Relaxed point defects in Sc3IrO6 (R-3)

Each is one defect in a periodic cell, named by the atoms that it adds and removes. Nearby atoms may have rearranged, and its site needn't be the most stable one. Unless it was free, the lattice is the bulk crystal's, which may come from another functional.

One interstitial H atom (HIr8O48Sc24, atomic moments summing to 0.9 μB), loosely relaxed in r2SCAN:
81
Lattice="0 0 -10.3668 -8.8506 5.1099 -3.4556 8.8506 5.1099 -3.4556" pbc="T T T"
O 0.577 8.792 -15.923
Ir 4.407 7.668 -15.547
Sc -1.359 8.491 -15.118
O 2.607 7.809 -14.526
Ir 8.84 5.112 -13.811
O -5.209 4.207 -13.116
O 3.659 4.197 -13.127
O -1.023 8.649 -13.079
O 0.573 3.673 -12.483
O -1.537 5.33 -12.494
Sc -3.631 5.64 -12.496
Sc 5.231 5.609 -12.495
O 0.965 6.282 -12.513
Sc 2.282 7.957 -12.481
O 7.334 5.329 -12.427
Ir 4.418 2.557 -12.088
Ir 0.027 10.129 -11.998
Sc -1.39 3.415 -11.743
Sc -6.687 4.774 -11.667
Sc 2.171 4.771 -11.691
O -5.381 6.439 -11.698
O 3.491 6.415 -11.7
Sc -0.758 7.112 -11.662
O -2.891 7.443 -11.68
O 2.601 2.702 -11.072
O -3.407 4.06 -11.085
O 5.487 4.025 -11.047
O 0.893 8.327 -10.988
O -1.065 3.721 -9.742
O 1.809 4.952 -9.667
O -7.035 4.897 -9.64
O -0.824 6.751 -9.628
Sc -3.099 4.315 -9.065
O 0.951 1.222 -9.015
Sc 2.28 2.875 -9.045
Sc 5.819 4.249 -9.015
O 5.008 6.218 -9.028
O -3.886 6.256 -8.981
O 2.937 7.869 -8.967
Sc 0.81 8.137 -9.001
Ir -0.003 5.126 -8.64
Sc -0.823 2.151 -8.443
O -2.945 2.375 -8.369
O 3.866 3.976 -8.276
O -0.957 9.005 -8.252
O -5.01 3.997 -8.242
Sc -5.831 5.949 -8.229
Sc 3.07 5.932 -8.235
Sc -2.277 7.354 -8.222
O 0.8 3.475 -7.65
O -1.82 5.274 -7.618
O 7.037 5.313 -7.603
O 1.055 6.569 -7.594
Ir -4.42 2.554 -6.919
Ir 4.413 2.558 -6.899
H -0.732 0.91 -6.381
O -0.999 1.929 -6.411
O -5.503 6.199 -6.208
O 3.384 6.17 -6.207
O -2.619 7.518 -6.193
O 2.867 2.766 -5.56
Sc 0.782 3.102 -5.618
O -3.511 3.807 -5.571
O 5.363 3.783 -5.558
Sc -2.185 5.445 -5.596
Sc 6.674 5.438 -5.579
Sc 1.369 6.827 -5.578
Sc -2.336 2.277 -4.759
O -0.979 3.893 -4.816
Sc -5.255 4.617 -4.769
Sc 3.615 4.595 -4.78
O -7.35 4.895 -4.816
O 1.515 4.889 -4.832
O -0.581 6.531 -4.824
O 0.992 1.508 -4.178
O 5.182 6.02 -4.155
O -3.673 6.024 -4.15
Ir -0.009 5.096 -3.477
O -2.647 2.407 -2.753
Sc 1.34 1.717 -2.139
O -0.604 1.447 -1.328

One interstitial H atom (HIr8O48Sc24, charge -1), loosely relaxed in r2SCAN:
81
Lattice="0 0 -10.3668 -8.8506 5.1099 -3.4556 8.8506 5.1099 -3.4556" pbc="T T T"
O 0.583 8.774 -15.937
Sc -1.36 8.488 -15.143
O 2.604 7.787 -14.511
Ir 0.008 5.135 -13.779
Ir 8.84 5.111 -13.813
O -5.198 4.201 -13.122
O 3.645 4.178 -13.136
O -1.021 8.602 -13.118
O 0.564 3.676 -12.451
Sc -3.611 5.636 -12.495
Sc 5.225 5.597 -12.519
O -1.518 5.342 -12.427
O 7.321 5.326 -12.446
O 0.982 6.322 -12.432
Sc 2.272 7.973 -12.441
Ir 0.007 10.123 -12.124
Sc -1.401 3.398 -11.732
Sc -6.684 4.756 -11.688
Sc 2.173 4.771 -11.688
O -5.367 6.422 -11.713
O 3.494 6.404 -11.699
O -2.885 7.447 -11.679
Sc -0.741 7.143 -11.624
O 2.6 2.693 -11.088
O -3.412 4.049 -11.085
O 5.488 4.016 -11.067
O 0.898 8.383 -10.918
Ir 4.427 7.662 -10.381
O -1.072 3.709 -9.725
O -7.016 4.875 -9.668
O 1.819 4.955 -9.673
O -0.822 6.749 -9.605
Sc 2.294 2.856 -9.053
Sc -3.096 4.311 -9.057
O 5.012 6.202 -9.055
O 0.953 1.211 -9.006
Sc 5.839 4.246 -9.043
O -3.896 6.254 -8.984
Sc 0.814 8.142 -8.967
O 2.95 7.86 -8.941
Ir 0.009 5.112 -8.635
Sc -0.84 2.151 -8.378
O -3.001 2.358 -8.429
O 3.89 3.968 -8.301
O -0.973 9.012 -8.256
O -5.015 4.012 -8.228
Sc 3.074 5.915 -8.235
Sc -5.858 5.957 -8.243
Sc -2.285 7.352 -8.222
O 0.903 3.501 -7.67
O -1.818 5.294 -7.625
O 7.048 5.267 -7.619
O 1.066 6.551 -7.581
Ir 4.405 2.552 -6.908
O -1.156 2.454 -6.502
H -0.542 0.868 -6.273
O 3.383 6.145 -6.202
O -5.511 6.196 -6.219
O -2.616 7.497 -6.196
O 2.838 2.754 -5.584
Sc 0.673 3.082 -5.649
O -3.517 3.805 -5.568
O 5.35 3.775 -5.563
Sc -2.164 5.406 -5.597
Sc 6.659 5.441 -5.606
Sc 1.37 6.802 -5.558
Ir -4.433 7.655 -5.185
Ir 4.407 7.652 -5.185
Sc -2.291 2.246 -4.833
Sc -5.242 4.618 -4.772
Sc 3.583 4.561 -4.793
O -7.338 4.904 -4.811
O 1.486 4.865 -4.819
O -0.582 6.527 -4.81
O -0.985 3.931 -4.652
O 0.979 1.483 -4.194
O -3.655 6.019 -4.151
O 5.167 5.998 -4.17
O -2.643 2.393 -2.764
Sc 1.33 1.714 -2.16
O -0.609 1.433 -1.338

One interstitial H atom (HIr18O108Sc54, charge +1), loosely relaxed in r2SCAN:
181
Lattice="4.4253 -7.6649 10.3668 -8.8506 0 10.3668 -4.4253 -7.6649 -10.3668" pbc="T T T"
Ir -4.442 -7.69 -5.174
O -3.657 -9.288 -4.151
O -3.406 -6.16 -4.194
O -6.249 -7.51 -4.141
O -1.541 -9.992 -2.123
Sc -3.632 -9.698 -2.124
O -7.912 -9.01 -2.083
Sc -6.602 -7.356 -2.105
Sc -3.062 -5.95 -2.141
O -3.848 -3.993 -2.103
O -0.595 -13.897 -1.358
Sc -1.385 -11.927 -1.398
O -2.901 -7.871 -1.352
O -5.009 -6.237 -1.357
Sc -6.684 -10.558 -1.321
O -5.379 -8.889 -1.345
Sc -9.663 -8.177 -1.318
Sc -0.805 -8.174 -1.326
Sc -5.789 -4.272 -1.302
Sc -2.258 -2.889 -1.324
O -0.962 -1.218 -1.342
O -3.393 -11.292 -0.717
O -8.094 -6.757 -0.691
O -1.82 -4.956 -0.703
Ir -4.429 -7.663 0.002
O -1.049 -11.646 0.619
O -7.044 -10.385 0.701
O -9.622 -8.574 0.704
O -0.752 -8.593 0.705
O -5.456 -4.035 0.71
O -2.614 -2.712 0.701
Sc -3.083 -11.047 1.305
Sc -8.046 -7.158 1.332
Sc -2.172 -4.79 1.324
O -1.521 -15.106 1.39
O -3.85 -9.092 1.353
O -5.954 -7.455 1.358
O -3.477 -6.451 1.357
O 0.573 -1.423 1.358
Ir -8.853 -10.221 1.727
Ir 0.004 -10.229 1.734
Ir -4.417 -2.551 1.739
Sc -0.76 -13.192 1.915
O -2.868 -12.98 2.092
O -5.005 -11.348 2.103
Sc -5.801 -9.384 2.134
Sc -11.102 -7.999 2.132
Sc -2.253 -7.995 2.131
O -9.792 -6.334 2.122
O -0.947 -6.333 2.1
Sc -5.226 -5.625 2.138
O -7.32 -5.324 2.101
O -0.582 -3.682 2.105
Sc -1.375 -1.731 2.133
O -1.817 -10.072 2.741
O -8.085 -11.867 2.752
O 0.744 -11.913 2.775
O -10.661 -10.06 2.755
O -7.81 -8.737 2.758
O 1.044 -8.749 2.756
O -3.654 -4.203 2.761
O -6.224 -2.393 2.763
O -3.379 -1.057 2.779
Ir -4.411 -12.777 3.452
Ir -8.837 -5.109 3.465
Ir -0.001 -5.115 3.456
H -1.654 -14.4 3.597
O -0.966 -13.86 4.03
O -5.467 -9.157 4.155
O -11.489 -7.831 4.156
O -2.617 -7.841 4.154
O -5.192 -6.029 4.159
O -1.062 -1.492 4.173
O -3.833 -14.215 4.806
O -5.944 -12.565 4.799
Sc -8.047 -12.267 4.771
Sc 0.882 -12.206 4.806
O -3.49 -11.562 4.83
Sc -11.018 -9.9 4.775
Sc -2.17 -9.906 4.768
Sc -7.478 -8.505 4.779
Sc 1.375 -8.497 4.772
O -8.266 -6.543 4.815
O 0.578 -6.549 4.806
O -10.352 -4.887 4.828
O -1.528 -4.914 4.814
Sc -3.624 -4.621 4.783
O -7.89 -3.891 4.817
O 0.946 -3.891 4.81
Sc -6.59 -2.232 4.783
Sc -3.097 -0.885 4.824
Ir -4.424 -7.675 5.186
O -0.945 -11.512 5.508
O -9.797 -11.442 5.549
O -9.432 -8.79 5.546
O -0.574 -8.818 5.537
Sc -5.805 -14.488 5.589
Sc -5.238 -10.724 5.594
O -7.325 -10.437 5.553
O 1.548 -10.433 5.558
Sc -10.214 -6.835 5.578
Sc -1.371 -6.845 5.588
Sc -6.673 -5.443 5.595
Sc 2.171 -5.441 5.568
O -5.367 -3.779 5.563
Sc -0.805 -3.089 5.594
Sc -9.619 -3.047 5.597
O -2.9 -2.798 5.58
O -5.024 -1.125 5.585
Sc -2.326 -13.08 5.676
O -7.808 -13.84 6.211
O -3.652 -9.32 6.211
O -6.23 -7.513 6.216
O 2.621 -7.509 6.203
O -3.381 -6.192 6.216
O -8.073 -1.643 6.221
Ir -0.009 -10.257 6.886
Ir -8.853 -10.219 6.902
Ir -4.432 -2.564 6.928
O -5.474 -14.258 7.616
O -2.634 -12.936 7.647
O -5.2 -11.13 7.618
O -9.907 -6.597 7.599
O -1.043 -6.614 7.609
O -7.048 -5.274 7.615
O 1.793 -5.281 7.586
O -9.619 -3.459 7.613
O -0.762 -3.468 7.612
Sc -7.488 -13.611 8.236
O -1.528 -10.027 8.246
Sc -3.627 -9.715 8.238
O 0.933 -9.025 8.224
Sc -6.6 -7.342 8.238
Sc 2.247 -7.347 8.222
Sc -3.059 -5.96 8.239
Sc -8.052 -2.048 8.247
O -8.27 -11.649 8.252
O -7.911 -9.004 8.264
O -3.848 -3.995 8.272
O -5.96 -2.344 8.279
Ir -8.86 -5.113 8.636
Ir -0.005 -5.122 8.632
Ir -4.438 -12.773 8.655
Sc -6.688 -10.545 9.046
O -5.377 -8.887 9.017
Sc -0.806 -8.191 9.037
O -2.895 -7.891 9.016
O -5.009 -6.243 9.015
Sc -5.799 -4.279 9.046
O -7.34 -0.211 9.018
O -6.243 -12.613 9.673
O -3.383 -11.29 9.679
O -8.095 -6.757 9.667
O 0.767 -6.773 9.658
O -1.808 -4.959 9.668
O -7.818 -3.633 9.671
Ir -4.423 -7.67 10.369
Ir 4.414 -7.66 10.372
O -7.035 -10.388 11.08
O -0.761 -8.578 11.066
O -5.471 -4.041 11.066
O -7.872 -14.102 11.683
Sc -6.552 -12.446 11.693
Sc -3.046 -11.054 11.701
O -3.834 -9.094 11.725
O -5.954 -7.452 11.721
Sc -8.045 -7.153 11.69
Sc 0.796 -7.157 11.682
O -3.474 -6.451 11.722
Sc -2.173 -4.786 11.69
Sc -7.483 -3.396 11.692
O -4.992 -11.339 12.484
Sc -5.78 -9.375 12.496
Sc -2.248 -7.99 12.5
O -0.935 -6.324 12.462
Sc -5.226 -5.621 12.492
O -7.323 -5.322 12.467
O -5.461 -9.15 14.52
O -2.611 -7.824 14.523
O -5.188 -6.027 14.515
Ir -4.418 -7.666 15.549

One interstitial Li atom (Ir8LiO48Sc24, charge -1), loosely relaxed in r2SCAN:
81
Lattice="0 0 -10.3668 -8.8506 5.1099 -3.4556 8.8506 5.1099 -3.4556" pbc="T T T"
O 0.565 8.836 -15.748
Sc -1.531 8.341 -15.366
O 2.676 7.855 -14.526
Li -0.142 10.031 -14.134
O -1.267 8.405 -13.457
O -5.137 4.178 -13.125
O 3.628 4.21 -13.138
Sc -3.561 5.66 -12.555
O 0.959 6.371 -12.556
O -1.523 5.337 -12.515
Sc 5.216 5.66 -12.493
Sc 2.254 8.043 -12.493
O 0.539 3.774 -12.385
O 7.357 5.336 -12.296
O -5.334 6.47 -11.783
O 3.466 6.485 -11.759
Sc -0.759 7.255 -11.783
Sc -1.369 3.418 -11.698
Sc -6.547 4.788 -11.689
Sc 2.162 4.82 -11.702
O -2.861 7.458 -11.739
O 5.345 4.061 -11.174
O -3.388 4.07 -11.098
O 2.593 2.753 -11.028
O 0.826 8.492 -10.993
Ir 4.419 7.663 -10.373
Ir 0.001 0.006 -10.246
O -1.058 3.68 -9.687
O -7.086 4.979 -9.662
O 1.823 4.995 -9.66
O -0.797 6.791 -9.698
Sc 5.868 4.216 -9.155
Sc -3.135 4.308 -9.079
O 5.059 6.21 -9.065
Sc 2.254 2.914 -9.014
O -3.916 6.243 -9.044
O 2.897 7.851 -9.009
Sc 0.782 8.173 -8.997
O 0.933 1.208 -8.869
Ir -0.005 5.155 -8.666
Ir -8.782 5.116 -8.369
O -2.907 2.389 -8.281
O 3.891 3.983 -8.342
Sc -2.297 7.314 -8.326
Sc -0.823 2.184 -8.225
O -5.032 4.016 -8.239
Sc 3.112 5.94 -8.247
Sc -5.902 6.051 -8.189
O -0.962 8.976 -8.13
O -1.833 5.236 -7.675
O 0.751 3.529 -7.629
O 6.993 5.183 -7.571
O 1.065 6.6 -7.596
Ir 4.458 2.573 -6.97
O -2.785 7.374 -6.331
O -0.674 1.562 -6.21
O -5.45 6.048 -6.167
O 3.413 6.179 -6.219
O 2.915 2.81 -5.716
Sc -2.214 5.34 -5.657
Sc 0.813 3.104 -5.554
O 5.377 3.781 -5.583
Sc 6.723 5.417 -5.562
Sc 1.384 6.847 -5.581
O -3.461 3.685 -5.526
O -0.592 6.439 -5.004
Sc -2.193 2.132 -4.767
O -0.971 3.856 -4.808
Sc -5.229 4.54 -4.779
Sc 3.618 4.579 -4.793
O 1.551 4.948 -4.827
O -7.327 4.872 -4.696
O -3.664 6.007 -4.203
O 5.215 5.995 -4.149
O 1.427 2.124 -3.939
Ir -0.006 5.12 -3.496
O -2.571 2.36 -2.754
Sc 1.376 1.735 -2.054
Ir 4.347 2.522 -1.763
Ir -4.383 2.539 -1.733
O -0.576 1.437 -1.255

One interstitial Li atom (Ir18LiO108Sc54, charge +1), relaxed in r2SCAN:
181
Lattice="4.4253 -7.6649 10.3668 -8.8506 0 10.3668 -4.4253 -7.6649 -10.3668" pbc="T T T"
Ir -4.425 -7.662 -10.257
Li -4.428 -7.661 -7.402
O -5.446 -9.094 -6.231
O -2.675 -7.829 -6.231
O -5.155 -6.064 -6.231
Ir -4.425 -7.662 -5.08
O -3.655 -9.326 -4.129
O -6.251 -7.498 -4.129
O -3.37 -6.162 -4.129
O -1.53 -10.002 -2.095
Sc -3.624 -9.708 -2.109
O -7.899 -9 -2.095
Sc -6.598 -7.333 -2.109
Sc -3.054 -5.945 -2.109
O -3.847 -3.984 -2.094
O -0.575 -13.907 -1.277
Sc -1.369 -11.931 -1.338
Sc -6.678 -10.549 -1.319
O -5.374 -8.882 -1.347
Sc -9.65 -8.175 -1.338
Sc -0.8 -8.17 -1.319
O -11.759 -7.874 -1.277
O -2.895 -7.874 -1.348
O -5.007 -6.231 -1.347
Sc -5.799 -4.268 -1.319
Sc -2.257 -2.881 -1.338
O -0.942 -1.205 -1.276
O -3.387 -11.289 -0.7
O -8.086 -6.748 -0.7
O -1.804 -4.949 -0.7
Ir -4.425 -7.662 0.006
O -1.049 -11.64 0.674
O -7.03 -10.379 0.705
O -9.559 -8.597 0.674
O -0.771 -8.56 0.705
O -5.475 -4.048 0.705
O -2.668 -2.749 0.674
Sc -3.087 -11.023 1.311
Sc -8.005 -7.141 1.311
Sc -2.184 -4.823 1.311
O -3.854 -9.082 1.368
O -5.941 -7.447 1.368
O -3.481 -6.457 1.368
O -1.481 -15.115 1.529
O -12.352 -6.484 1.527
O 0.558 -1.387 1.528
Ir -8.828 -10.232 1.737
Ir 0.001 -10.19 1.737
Ir -4.449 -2.564 1.737
Sc -0.839 -13.122 2.11
O -2.905 -12.951 2.09
O -5.011 -11.338 2.118
Sc -10.948 -8.038 2.11
O -9.766 -6.335 2.09
O -0.95 -6.332 2.118
O -7.316 -5.317 2.118
O -0.605 -3.702 2.09
Sc -1.489 -1.826 2.109
Sc -5.8 -9.38 2.154
Sc -2.251 -7.994 2.154
Sc -5.226 -5.613 2.154
O -8.078 -11.871 2.771
O 0.762 -11.829 2.773
O -10.628 -10.071 2.772
O -1.814 -10.065 2.761
O -7.812 -8.722 2.761
O 1.046 -8.721 2.771
O -3.65 -4.2 2.761
O -6.244 -2.395 2.771
O -3.41 -1.087 2.773
Ir -4.423 -12.768 3.466
Ir -8.848 -5.111 3.466
Ir -0.005 -5.108 3.466
O -5.469 -9.149 4.172
O -2.616 -7.823 4.172
O -5.191 -6.015 4.172
O -3.842 -14.198 4.82
O -5.948 -12.564 4.821
Sc -8.047 -12.267 4.793
Sc 0.818 -12.252 4.795
O -3.477 -11.556 4.825
Sc -11.022 -9.908 4.795
Sc -2.173 -9.891 4.792
Sc -7.481 -8.499 4.792
Sc 1.373 -8.496 4.793
O -8.272 -6.537 4.825
O 0.581 -6.53 4.821
O -10.377 -4.899 4.82
O -1.527 -4.894 4.825
Sc -3.622 -4.598 4.792
O -7.909 -3.893 4.821
O 0.943 -3.889 4.82
Sc -6.602 -2.224 4.793
Sc -3.072 -0.827 4.795
Ir -4.425 -7.662 5.199
Sc -5.801 -14.487 5.599
Sc -2.254 -13.098 5.601
O -9.802 -11.439 5.566
O -0.942 -11.448 5.557
Sc -5.23 -10.728 5.603
O -7.327 -10.431 5.561
O 1.534 -10.429 5.566
O -9.446 -8.786 5.556
O -0.577 -8.791 5.561
Sc -10.219 -6.824 5.6
Sc -1.368 -6.826 5.603
Sc -6.678 -5.432 5.603
Sc 2.173 -5.442 5.599
O -5.372 -3.765 5.562
Sc -9.648 -3.058 5.599
Sc -0.803 -3.064 5.6
O -2.889 -2.753 5.556
O -5.008 -1.118 5.566
O -7.813 -13.841 6.234
O -3.659 -9.311 6.223
O -6.236 -7.502 6.223
O 2.619 -7.507 6.234
O -3.381 -6.174 6.223
O -8.083 -1.639 6.234
Ir -8.854 -10.217 6.916
Ir 0.001 -10.22 6.916
Ir -4.423 -2.55 6.916
O -5.484 -14.262 7.625
O -2.632 -12.926 7.616
O -5.201 -11.124 7.626
O -9.881 -6.583 7.616
O -1.039 -6.603 7.626
O -7.036 -5.259 7.626
O 1.82 -5.279 7.625
O -0.763 -3.477 7.616
O -9.611 -3.445 7.625
Sc -3.624 -9.703 8.247
Sc -6.594 -7.336 8.247
Sc -3.058 -5.948 8.247
Sc -7.49 -13.619 8.262
O -8.27 -11.653 8.265
O -1.524 -10.004 8.275
O -7.904 -9.003 8.275
O 0.953 -8.997 8.265
Sc 2.266 -7.338 8.262
O -3.848 -3.979 8.275
O -5.959 -2.337 8.265
Sc -8.052 -2.029 8.262
Ir -4.438 -12.771 8.651
Ir -8.843 -5.097 8.651
Ir 0.005 -5.119 8.651
O -5.375 -8.88 9.025
O -2.896 -7.876 9.025
O -5.006 -6.231 9.025
Sc -6.683 -10.544 9.058
Sc -0.801 -8.176 9.058
Sc -5.793 -4.266 9.058
O -6.246 -12.624 9.699
O -3.389 -11.288 9.674
O 0.782 -6.758 9.699
O -8.084 -6.747 9.674
O -1.804 -4.952 9.674
O -7.812 -3.605 9.699
Ir -4.425 -7.662 10.379
O -7.041 -10.377 11.085
O -0.766 -8.569 11.085
O -5.469 -4.04 11.085
Sc -6.589 -12.449 11.72
Sc -3.06 -11.056 11.698
O -3.846 -9.093 11.733
O -5.954 -7.449 11.733
Sc -8.047 -7.148 11.698
Sc 0.802 -7.142 11.721
O -3.476 -6.445 11.733
Sc -2.169 -4.783 11.698
Sc -7.489 -3.395 11.72
O -5.01 -11.349 12.478
Sc -5.791 -9.375 12.512
Sc -2.259 -7.989 12.512
O -0.941 -6.325 12.478
Sc -5.226 -5.623 12.512
O -7.326 -5.313 12.478
O -5.463 -9.148 14.535
O -2.62 -7.818 14.535
O -5.193 -6.021 14.535
Ir -4.425 -7.662 15.567

One interstitial Li atom (Ir18LiO108Sc54, atomic moments summing to 1 μB), loosely relaxed in r2SCAN:
181
Lattice="4.4253 -7.6649 10.3668 -8.8506 0 10.3668 -4.4253 -7.6649 -10.3668" pbc="T T T"
Ir -4.43 -7.668 -10.247
Li -4.511 -7.764 -7.262
O -2.66 -7.813 -6.194
O -5.142 -6.057 -6.204
Ir -4.397 -7.633 -4.949
O -3.663 -9.387 -4.109
O -6.305 -7.55 -4.116
O -3.201 -5.887 -4.052
O -1.536 -10.021 -2.084
Sc -3.639 -9.727 -2.106
O -7.916 -9.019 -2.072
Sc -6.604 -7.354 -2.11
Sc -3.047 -5.937 -2.084
O -3.87 -3.966 -2.043
O -0.579 -13.915 -1.272
Sc -1.373 -11.943 -1.321
Sc -6.686 -10.562 -1.319
O -5.386 -8.902 -1.337
Sc -9.66 -8.185 -1.318
Sc -0.809 -8.193 -1.312
O -11.767 -7.879 -1.27
O -2.901 -7.892 -1.338
O -5.016 -6.245 -1.336
Sc -5.808 -4.285 -1.318
Sc -2.264 -2.885 -1.34
O -0.953 -1.212 -1.265
O -3.395 -11.307 -0.686
O -8.094 -6.76 -0.693
O -1.792 -4.951 -0.691
Ir -4.433 -7.683 0.009
O -1.049 -11.659 0.689
O -7.039 -10.393 0.711
O -9.58 -8.603 0.696
O -0.777 -8.568 0.715
O -5.486 -4.07 0.702
O -2.718 -2.789 0.653
Sc -3.087 -11.041 1.323
Sc -8.016 -7.156 1.317
Sc -2.196 -4.842 1.31
O -3.859 -9.102 1.375
O -5.95 -7.471 1.371
O -3.486 -6.477 1.368
O -1.486 -15.124 1.543
O -12.352 -6.488 1.528
O 0.553 -1.391 1.54
Ir -8.836 -10.238 1.748
Ir -0.002 -10.198 1.741
Ir -4.478 -2.577 1.728
O -0.601 -3.741 2.033
Sc -0.829 -13.149 2.145
O -2.906 -12.963 2.104
O -5.019 -11.35 2.121
O -0.959 -6.353 2.119
O -9.767 -6.329 2.089
Sc -5.231 -5.632 2.146
O -7.306 -5.333 2.086
Sc -1.516 -1.861 2.065
Sc -5.808 -9.394 2.159
Sc -10.971 -8.024 2.15
Sc -2.258 -8.011 2.156
O -3.463 -1.075 2.734
O -8.081 -11.881 2.781
O 0.769 -11.831 2.764
O -10.633 -10.069 2.787
O -1.816 -10.078 2.771
O -7.819 -8.732 2.773
O 1.046 -8.728 2.777
O -3.67 -4.21 2.756
O -6.262 -2.399 2.78
Ir -8.826 -5.106 3.446
Ir -4.43 -12.781 3.471
Ir -0.011 -5.118 3.451
O -1.146 -1.63 4.024
O -5.479 -9.158 4.176
O -2.624 -7.839 4.175
O -5.199 -6.026 4.169
O -3.836 -14.222 4.809
O -5.955 -12.576 4.83
Sc -8.053 -12.274 4.805
Sc 0.819 -12.23 4.812
O -3.479 -11.579 4.835
Sc -11.033 -9.886 4.814
Sc -2.177 -9.911 4.803
Sc -7.504 -8.5 4.804
Sc 1.375 -8.493 4.798
O -8.279 -6.53 4.823
O 0.573 -6.53 4.825
O -10.351 -4.865 4.759
O -1.538 -4.911 4.809
Sc -3.628 -4.605 4.788
O -7.904 -3.889 4.821
O 0.945 -3.898 4.801
Sc -6.6 -2.226 4.803
Sc -3.047 -0.877 4.76
Ir -4.434 -7.672 5.2
Sc -5.786 -14.503 5.603
Sc -2.242 -13.14 5.601
O -9.808 -11.438 5.571
O -0.956 -11.448 5.578
Sc -5.235 -10.741 5.602
O -7.333 -10.438 5.566
O 1.539 -10.409 5.587
O -9.452 -8.776 5.583
O -0.576 -8.8 5.562
Sc -10.244 -6.774 5.62
Sc -1.376 -6.834 5.601
Sc -6.684 -5.438 5.602
Sc 2.165 -5.434 5.603
O -5.377 -3.775 5.566
Sc -9.647 -3.059 5.603
Sc -0.811 -3.061 5.565
O -2.913 -2.783 5.591
O -5.001 -1.133 5.567
O -7.814 -13.85 6.24
O -3.667 -9.321 6.224
O -6.246 -7.51 6.225
O 2.619 -7.504 6.238
O -3.389 -6.182 6.223
O -8.082 -1.638 6.243
Ir -8.859 -10.223 6.926
Ir -0.004 -10.222 6.936
Ir -4.439 -2.562 6.932
O -5.488 -14.279 7.632
O -2.634 -12.944 7.618
O -5.206 -11.136 7.626
O -9.844 -6.629 7.647
O -1.049 -6.609 7.623
O -7.037 -5.267 7.625
O 1.813 -5.283 7.632
O -9.608 -3.453 7.629
O -0.787 -3.493 7.617
Sc -3.631 -9.712 8.249
Sc -3.069 -5.953 8.247
Sc -7.495 -13.63 8.266
O -8.276 -11.666 8.272
O -1.538 -10.008 8.279
O -7.903 -9.019 8.288
O 0.952 -8.99 8.267
Sc -6.605 -7.343 8.25
Sc 2.264 -7.341 8.267
O -3.864 -3.993 8.29
O -5.975 -2.342 8.286
Sc -8.06 -2.033 8.274
Ir -4.442 -12.784 8.652
Ir -8.842 -5.11 8.657
Ir -0.006 -5.127 8.652
O -5.38 -8.887 9.027
O -2.906 -7.881 9.022
O -5.015 -6.241 9.028
Sc -6.685 -10.556 9.059
Sc -0.807 -8.182 9.055
Sc -5.807 -4.274 9.064
O -6.251 -12.634 9.699
O -3.401 -11.295 9.673
O -8.081 -6.756 9.685
O 0.779 -6.765 9.699
O -1.813 -4.967 9.678
O -7.819 -3.606 9.705
Ir -4.431 -7.669 10.381
O -7.045 -10.379 11.083
O -0.789 -8.578 11.074
O -5.469 -4.048 11.089
Sc -6.598 -12.457 11.723
Sc -3.059 -11.064 11.695
O -3.847 -9.096 11.735
O -5.956 -7.456 11.741
Sc -8.051 -7.156 11.702
Sc 0.798 -7.143 11.722
O -3.483 -6.454 11.739
Sc -2.179 -4.791 11.701
Sc -7.489 -3.39 11.728
O -5.008 -11.351 12.461
Sc -5.793 -9.384 12.512
Sc -2.259 -7.998 12.516
O -0.95 -6.328 12.475
Sc -5.231 -5.627 12.517
O -7.324 -5.322 12.477
O -5.463 -9.151 14.534
O -2.617 -7.82 14.542
O -5.2 -6.024 14.541
Ir -4.426 -7.665 15.571

One interstitial Cu atom (CuIr8O48Sc24, charge +3), relaxed in r2SCAN:
81
Lattice="0 0 -10.3668 -8.8506 5.1099 -3.4556 8.8506 5.1099 -3.4556" pbc="T T T"
O 0.591 8.765 -15.931
Ir 4.397 7.668 -15.527
Sc -1.539 8.526 -15.276
O 2.584 7.85 -14.411
Cu 0.58 7.991 -13.929
Ir -0.003 5.113 -13.817
O -5.182 4.208 -13.095
O 3.654 4.208 -13.11
O -1.015 8.758 -13.142
O 0.567 3.688 -12.488
O 7.299 5.34 -12.486
Sc -3.6 5.626 -12.5
Sc 5.21 5.662 -12.497
O 0.943 6.397 -12.515
O -1.511 5.326 -12.44
Sc 2.41 8.039 -12.276
Ir 4.401 2.569 -12.075
Sc -1.379 3.384 -11.671
Sc -6.629 4.829 -11.67
Sc 2.159 4.773 -11.69
O -5.349 6.468 -11.701
O -2.883 7.47 -11.711
O 3.497 6.418 -11.614
Sc -0.823 7.146 -11.61
O 2.605 2.74 -11.058
O -3.401 4.019 -11.059
O 5.452 4.058 -11.063
O 0.779 8.599 -11.025
Ir 0.006 0.003 -10.337
O -1.037 3.629 -9.656
O 1.794 4.948 -9.667
O -6.996 4.978 -9.607
O -0.747 6.748 -9.637
O -3.831 6.253 -9.061
O 0.954 1.214 -9.001
Sc 2.253 2.891 -9.036
Sc -3.018 4.298 -9.041
Sc 5.792 4.291 -9.032
O 5.025 6.238 -9.008
O 2.915 7.896 -8.989
Sc 0.817 8.204 -9.012
Ir 0.002 5.098 -8.641
O 3.855 3.998 -8.251
Sc 3.072 5.944 -8.264
Sc -0.804 2.051 -8.21
O -2.895 2.366 -8.235
Sc -5.758 6.006 -8.205
Sc -2.256 7.345 -8.25
O -0.949 9.002 -8.21
O -4.911 4.069 -8.141
O 1.046 6.566 -7.654
O 0.757 3.474 -7.611
O -1.782 5.286 -7.605
O 7.067 5.276 -7.599
Ir -4.391 2.57 -6.861
Ir 4.437 2.578 -6.915
O -0.746 1.641 -6.19
O -5.479 6.215 -6.177
O 3.39 6.198 -6.218
O -2.685 7.47 -6.245
Sc 1.418 6.774 -5.697
O 2.908 2.792 -5.57
Sc 0.813 3.067 -5.59
O 5.373 3.79 -5.574
Sc -2.168 5.42 -5.586
Sc 6.677 5.436 -5.57
O -3.461 3.782 -5.538
Ir 0.022 0.018 -5.158
O -0.937 3.888 -4.765
Sc -5.227 4.621 -4.752
Sc 3.621 4.608 -4.764
O -7.316 4.91 -4.762
O 1.519 4.913 -4.813
O -0.577 6.562 -4.798
Sc -2.239 2.231 -4.743
O -3.661 6.042 -4.151
O 1.043 1.481 -4.145
O 5.167 6.036 -4.148
O -2.662 2.39 -2.721
Sc 1.362 1.721 -2.116
O -0.578 1.425 -1.312
